Relaxed surfaces of KCd2Ge2 (I4/mmm)

Miller indices refer to the conventional cell with roughly a = 4.7 Å, c = 11.5 Å. A slab's termination, or an adsorbate's site, needn't be the most stable one. Unless it was free, the lattice is the bulk crystal's, which may come from another functional.

A (001) slab with K beyond the crystal's formula (Cd4Ge4K3), relaxed in r2SCAN:
11
Lattice="4.6548 0 0 0 4.6548 0 0 0 26.7814" pbc="T T F"
K 0 0 7.766
Ge 2.327 2.327 8.983
Cd 2.327 0 10.549
Cd 0 2.327 10.549
Ge 0 0 12.193
K 2.327 2.327 13.391
Ge 0 0 14.588
Cd 2.327 0 16.233
Cd 0 2.327 16.233
Ge 2.327 2.327 17.798
K 0 0 19.015

A (001) slab with Cd2K3 beyond the crystal's formula (Cd8Ge6K6), relaxed in r2SCAN:
20
Lattice="6.5828 0 0 0 6.5828 0 0 0 26.7814" pbc="T T F"
K 0 0 7.911
K 3.291 3.291 7.911
Ge 0 3.291 8.844
Cd 1.584 1.708 10.645
Cd 4.999 1.708 10.645
Cd 1.584 4.875 10.645
Cd 4.999 4.875 10.645
Ge 0 0 12.13
Ge 3.291 3.291 12.13
K 3.291 0 13.391
K 0 3.291 13.391
Ge 0 0 14.651
Ge 3.291 3.291 14.651
Cd 1.584 1.708 16.136
Cd 4.999 1.708 16.136
Cd 1.584 4.875 16.136
Cd 4.999 4.875 16.136
Ge 0 3.291 17.938
K 0 0 18.87
K 3.291 3.291 18.87

A (001) slab with Cd2K2 beyond the crystal's formula (Cd10Ge8K6), relaxed in r2SCAN:
24
Lattice="6.5828 0 0 0 6.5828 0 0 0 32.3921" pbc="T T F"
Cd 1.646 1.646 7.856
K 3.329 3.329 10.564
K 6.546 6.546 10.564
Ge 3.282 0.009 11.776
Ge 0.009 3.282 11.776
Cd 1.646 1.646 13.343
Cd 4.937 1.646 13.36
Cd 1.646 4.937 13.36
Cd 4.937 4.937 13.355
Ge 0 0 14.988
Ge 3.291 3.291 14.988
K 3.291 0 16.196
K 0 3.291 16.196
Ge 0 0 17.404
Ge 3.292 3.292 17.404
Cd 1.646 1.646 19.037
Cd 4.937 1.646 19.032
Cd 1.646 4.937 19.032
Cd 4.937 4.937 19.049
Ge 6.574 3.301 20.617
Ge 3.301 6.574 20.617
K 0.037 0.037 21.828
K 3.254 3.254 21.828
Cd 4.937 4.937 24.536
